Relaxed structures: Sr2Ni4Ga3Sn

In Sr2Ni4Ga3Sn, one Ni atom in 12 (site 2 of 3) was replaced by Fe, Cu or Zn. All runs used one cell of 30 atoms, in which the atoms and the lattice relaxed.

Sr2Ni4Ga3Sn (C222), relaxed in r2SCAN:
{"group": "C222", "cell": {"a": 6.077, "b": 6.113, "c": 9.872}, "sites": [["Ga", "2c", 0, 0.5, 0.5], ["Ga", "4k", 0.25, 0.25, 0.8884], ["Ni", "2a", 0, 0, 0], ["Ni", "2b", 0, 0.5, 0], ["Ni", "4k", 0.25, 0.25, 0.6372], ["Sn", "2d", 0, 0, 0.5], ["Sr", "4k", 0.25, 0.25, 0.2366]]}

Sr2Ni4Ga3Sn (C222), relaxed in r2SCAN+rVV10:
{"group": "C222", "cell": {"a": 6.051, "b": 6.084, "c": 9.828}, "sites": [["Ga", "2c", 0, 0.5, 0.5], ["Ga", "4k", 0.25, 0.25, 0.888], ["Ni", "2a", 0, 0, 0], ["Ni", "2b", 0, 0.5, 0], ["Ni", "4k", 0.25, 0.25, 0.6377], ["Sn", "2d", 0, 0, 0.5], ["Sr", "4k", 0.25, 0.25, 0.2367]]}

Sr2Ni4Ga3Sn (C222), relaxed in HSE06:
{"group": "C222", "cell": {"a": 6.114, "b": 6.195, "c": 9.759}, "sites": [["Ga", "2c", 0, 0.5, 0.5], ["Ga", "4k", 0.25, 0.25, 0.89], ["Ni", "2a", 0, 0, 0], ["Ni", "2b", 0, 0.5, 0], ["Ni", "4k", 0.25, 0.25, 0.6347], ["Sn", "2d", 0, 0, 0.5], ["Sr", "4k", 0.25, 0.25, 0.2361]]}

Fe substituting for Ni (site 2 of 3) in Sr2Ni4Ga3Sn (C222), 1 in 12, spin-polarized, relaxed in r2SCAN:
{"group": "C222", "cell": {"a": 6.094, "b": 18.421, "c": 9.867}, "sites": [["Fe", "2b", 0, 0.5, 0], ["Ga", "2c", 0, 0.5, 0.5], ["Ga", "4h", 0, 0.1664, 0.5], ["Ga", "4k", 0.25, 0.25, 0.1136], ["Ga", "8l", 0.247, 0.0852, 0.888], ["Ni", "2a", 0, 0, 0], ["Ni", "4g", 0, 0.1686, 0], ["Ni", "4g", 0, 0.3313, 0], ["Ni", "4k", 0.25, 0.25, 0.3648], ["Ni", "8l", 0.2499, 0.0831, 0.6366], ["Sn", "2d", 0, 0, 0.5], ["Sn", "4h", 0, 0.3337, 0.5], ["Sr", "4k", 0.25, 0.25, 0.7621], ["Sr", "8l", 0.2482, 0.0842, 0.2375]]}

Fe substituting for Ni (site 2 of 3) in Sr2Ni4Ga3Sn (C222), 1 in 12, spin-polarized, relaxed in PBEsol:
{"group": "C222", "cell": {"a": 6.06, "b": 18.105, "c": 9.826}, "sites": [["Fe", "2b", 0, 0.5, 0], ["Ga", "2c", 0, 0.5, 0.5], ["Ga", "4h", 0, 0.1669, 0.5], ["Ga", "4k", 0.25, 0.25, 0.1131], ["Ga", "8l", 0.2495, 0.0834, 0.8864], ["Ni", "2a", 0, 0, 0], ["Ni", "4g", 0, 0.1672, 0], ["Ni", "4g", 0, 0.3333, 0], ["Ni", "4k", 0.25, 0.25, 0.3621], ["Ni", "8l", 0.249, 0.0836, 0.6369], ["Sn", "2d", 0, 0, 0.5], ["Sn", "4h", 0, 0.3332, 0.5], ["Sr", "4k", 0.25, 0.25, 0.7638], ["Sr", "8l", 0.2499, 0.0835, 0.2365]]}

Fe substituting for Ni (site 2 of 3) in Sr2Ni4Ga3Sn (C222), 1 in 12, spin-polarized, relaxed in r2SCAN+rVV10:
{"group": "C222", "cell": {"a": 6.067, "b": 18.331, "c": 9.824}, "sites": [["Fe", "2b", 0, 0.5, 0], ["Ga", "2c", 0, 0.5, 0.5], ["Ga", "4h", 0, 0.1664, 0.5], ["Ga", "4k", 0.25, 0.25, 0.1141], ["Ga", "8l", 0.2471, 0.0852, 0.8876], ["Ni", "2a", 0, 0, 0], ["Ni", "4g", 0, 0.1686, 0], ["Ni", "4g", 0, 0.3313, 0], ["Ni", "4k", 0.25, 0.25, 0.3644], ["Ni", "8l", 0.2499, 0.0831, 0.6371], ["Sn", "2d", 0, 0, 0.5], ["Sn", "4h", 0, 0.3337, 0.5], ["Sr", "4k", 0.25, 0.25, 0.7619], ["Sr", "8l", 0.2484, 0.0842, 0.2375]]}

Fe substituting for Ni (site 2 of 3) in Sr2Ni4Ga3Sn (C222), 1 in 12, spin-polarized, relaxed in HSE06 (doubtful):
{"group": "C222", "cell": {"a": 6.256, "b": 18.867, "c": 9.571}, "sites": [["Fe", "2b", 0, 0.5, 0], ["Ga", "2c", 0, 0.5, 0.5], ["Ga", "4h", 0, 0.1666, 0.5], ["Ga", "4k", 0.25, 0.25, 0.115], ["Ga", "8l", 0.2465, 0.0856, 0.8875], ["Ni", "2a", 0, 0, 0], ["Ni", "4g", 0, 0.1689, 0], ["Ni", "4g", 0, 0.3311, 0], ["Ni", "4k", 0.25, 0.25, 0.3711], ["Ni", "8l", 0.2494, 0.417, 0.6305], ["Sn", "2d", 0, 0, 0.5], ["Sn", "4h", 0, 0.3336, 0.5], ["Sr", "4k", 0.25, 0.25, 0.7629], ["Sr", "8l", 0.2459, 0.0849, 0.2374]]}

Cu substituting for Ni (site 2 of 3) in Sr2Ni4Ga3Sn (C222), 1 in 12, relaxed in r2SCAN:
{"group": "C222", "cell": {"a": 6.091, "b": 18.468, "c": 9.836}, "sites": [["Cu", "2b", 0, 0.5, 0], ["Ga", "2c", 0, 0.5, 0.5], ["Ga", "4h", 0, 0.166, 0.5], ["Ga", "4k", 0.25, 0.25, 0.1138], ["Ga", "8l", 0.2455, 0.0856, 0.8881], ["Ni", "2a", 0, 0, 0], ["Ni", "4g", 0, 0.1685, 0], ["Ni", "4g", 0, 0.3313, 0], ["Ni", "4k", 0.25, 0.25, 0.3652], ["Ni", "8l", 0.2497, 0.417, 0.6374], ["Sn", "2d", 0, 0, 0.5], ["Sn", "4h", 0, 0.3339, 0.5], ["Sr", "4k", 0.25, 0.25, 0.7616], ["Sr", "8l", 0.2499, 0.0835, 0.2368]]}

Cu substituting for Ni (site 2 of 3) in Sr2Ni4Ga3Sn (C222), 1 in 12, relaxed in PBEsol:
{"group": "C222", "cell": {"a": 6.051, "b": 18.352, "c": 9.746}, "sites": [["Cu", "2b", 0, 0.5, 0], ["Ga", "2c", 0, 0.5, 0.5], ["Ga", "4h", 0, 0.166, 0.5], ["Ga", "4k", 0.25, 0.25, 0.1153], ["Ga", "8l", 0.2457, 0.0856, 0.8873], ["Ni", "2a", 0, 0, 0], ["Ni", "4g", 0, 0.1687, 0], ["Ni", "4g", 0, 0.3312, 0], ["Ni", "4k", 0.25, 0.25, 0.365], ["Ni", "8l", 0.2496, 0.4171, 0.6379], ["Sn", "2d", 0, 0, 0.5], ["Sn", "4h", 0, 0.3339, 0.5], ["Sr", "4k", 0.25, 0.25, 0.7622], ["Sr", "8l", 0.2497, 0.0836, 0.2362]]}

Cu substituting for Ni (site 2 of 3) in Sr2Ni4Ga3Sn (C222), 1 in 12, relaxed in r2SCAN+rVV10:
{"group": "C222", "cell": {"a": 6.064, "b": 18.385, "c": 9.79}, "sites": [["Cu", "2b", 0, 0.5, 0], ["Ga", "2c", 0, 0.5, 0.5], ["Ga", "4h", 0, 0.1659, 0.5], ["Ga", "4k", 0.25, 0.25, 0.1144], ["Ga", "8l", 0.2457, 0.0856, 0.8878], ["Ni", "2a", 0, 0, 0], ["Ni", "4g", 0, 0.1686, 0], ["Ni", "4g", 0, 0.3312, 0], ["Ni", "4k", 0.25, 0.25, 0.3649], ["Ni", "8l", 0.2497, 0.417, 0.6379], ["Sn", "2d", 0, 0, 0.5], ["Sn", "4h", 0, 0.3339, 0.5], ["Sr", "4k", 0.25, 0.25, 0.7615], ["Sr", "8l", 0.2498, 0.0835, 0.2368]]}

Cu substituting for Ni (site 2 of 3) in Sr2Ni4Ga3Sn (C222), 1 in 12, relaxed in HSE06:
{"group": "C222", "cell": {"a": 6.14, "b": 18.701, "c": 9.725}, "sites": [["Cu", "2b", 0, 0.5, 0], ["Ga", "2c", 0, 0.5, 0.5], ["Ga", "4h", 0, 0.1658, 0.5], ["Ga", "4k", 0.25, 0.25, 0.1125], ["Ga", "8l", 0.2433, 0.086, 0.8894], ["Ni", "2a", 0, 0, 0], ["Ni", "4g", 0, 0.1693, 0], ["Ni", "4g", 0, 0.3313, 0], ["Ni", "4k", 0.25, 0.25, 0.3684], ["Ni", "8l", 0.2499, 0.417, 0.6346], ["Sn", "2d", 0, 0, 0.5], ["Sn", "4h", 0, 0.3339, 0.5], ["Sr", "4k", 0.25, 0.25, 0.7621], ["Sr", "8l", 0.2498, 0.4163, 0.2364]]}

Zn substituting for Ni (site 2 of 3) in Sr2Ni4Ga3Sn (C222), 1 in 12, relaxed in r2SCAN:
{"group": "C222", "cell": {"a": 6.108, "b": 18.423, "c": 9.895}, "sites": [["Ga", "2c", 0, 0.5, 0.5], ["Ga", "4h", 0, 0.1666, 0.5], ["Ga", "4k", 0.25, 0.25, 0.1132], ["Ga", "8l", 0.2405, 0.0866, 0.8841], ["Ni", "2a", 0, 0, 0], ["Ni", "4g", 0, 0.1685, 0], ["Ni", "4g", 0, 0.3316, 0], ["Ni", "4k", 0.25, 0.25, 0.3641], ["Ni", "8l", 0.2493, 0.0836, 0.6355], ["Sn", "2d", 0, 0, 0.5], ["Sn", "4h", 0, 0.3331, 0.5], ["Sr", "4k", 0.25, 0.25, 0.7613], ["Sr", "8l", 0.2497, 0.4158, 0.2391], ["Zn", "2b", 0, 0.5, 0]]}

Zn substituting for Ni (site 2 of 3) in Sr2Ni4Ga3Sn (C222), 1 in 12, relaxed in PBEsol:
{"group": "C222", "cell": {"a": 6.065, "b": 18.312, "c": 9.804}, "sites": [["Ga", "2c", 0, 0.5, 0.5], ["Ga", "4h", 0, 0.1665, 0.5], ["Ga", "4k", 0.25, 0.25, 0.1149], ["Ga", "8l", 0.2405, 0.0868, 0.8834], ["Ni", "2a", 0, 0, 0], ["Ni", "4g", 0, 0.1689, 0], ["Ni", "4g", 0, 0.3315, 0], ["Ni", "4k", 0.25, 0.25, 0.3639], ["Ni", "8l", 0.2496, 0.0834, 0.636], ["Sn", "2d", 0, 0, 0.5], ["Sn", "4h", 0, 0.3332, 0.5], ["Sr", "4k", 0.25, 0.25, 0.7617], ["Sr", "8l", 0.2499, 0.4158, 0.2385], ["Zn", "2b", 0, 0.5, 0]]}

Zn substituting for Ni (site 2 of 3) in Sr2Ni4Ga3Sn (C222), 1 in 12, relaxed in r2SCAN+rVV10:
{"group": "C222", "cell": {"a": 6.079, "b": 18.341, "c": 9.851}, "sites": [["Ga", "2c", 0, 0.5, 0.5], ["Ga", "4h", 0, 0.1665, 0.5], ["Ga", "4k", 0.25, 0.25, 0.1138], ["Ga", "8l", 0.2408, 0.0866, 0.8839], ["Ni", "2a", 0, 0, 0], ["Ni", "4g", 0, 0.1685, 0], ["Ni", "4g", 0, 0.3315, 0], ["Ni", "4k", 0.25, 0.25, 0.3636], ["Ni", "8l", 0.2494, 0.0835, 0.636], ["Sn", "2d", 0, 0, 0.5], ["Sn", "4h", 0, 0.3331, 0.5], ["Sr", "4k", 0.25, 0.25, 0.7612], ["Sr", "8l", 0.2497, 0.4158, 0.2391], ["Zn", "2b", 0, 0.5, 0]]}

Zn substituting for Ni (site 2 of 3) in Sr2Ni4Ga3Sn (C222), 1 in 12, relaxed in HSE06:
{"group": "C222", "cell": {"a": 6.164, "b": 18.683, "c": 9.763}, "sites": [["Ga", "2c", 0, 0.5, 0.5], ["Ga", "4h", 0, 0.1666, 0.5], ["Ga", "4k", 0.25, 0.25, 0.1117], ["Ga", "8l", 0.2371, 0.0872, 0.8859], ["Ni", "2a", 0, 0, 0], ["Ni", "4g", 0, 0.17, 0], ["Ni", "4g", 0, 0.3319, 0], ["Ni", "4k", 0.25, 0.25, 0.3669], ["Ni", "8l", 0.2494, 0.0835, 0.6329], ["Sn", "2d", 0, 0, 0.5], ["Sn", "4h", 0, 0.333, 0.5], ["Sr", "4k", 0.25, 0.25, 0.7619], ["Sr", "8l", 0.2494, 0.4154, 0.2387], ["Zn", "2b", 0, 0.5, 0]]}
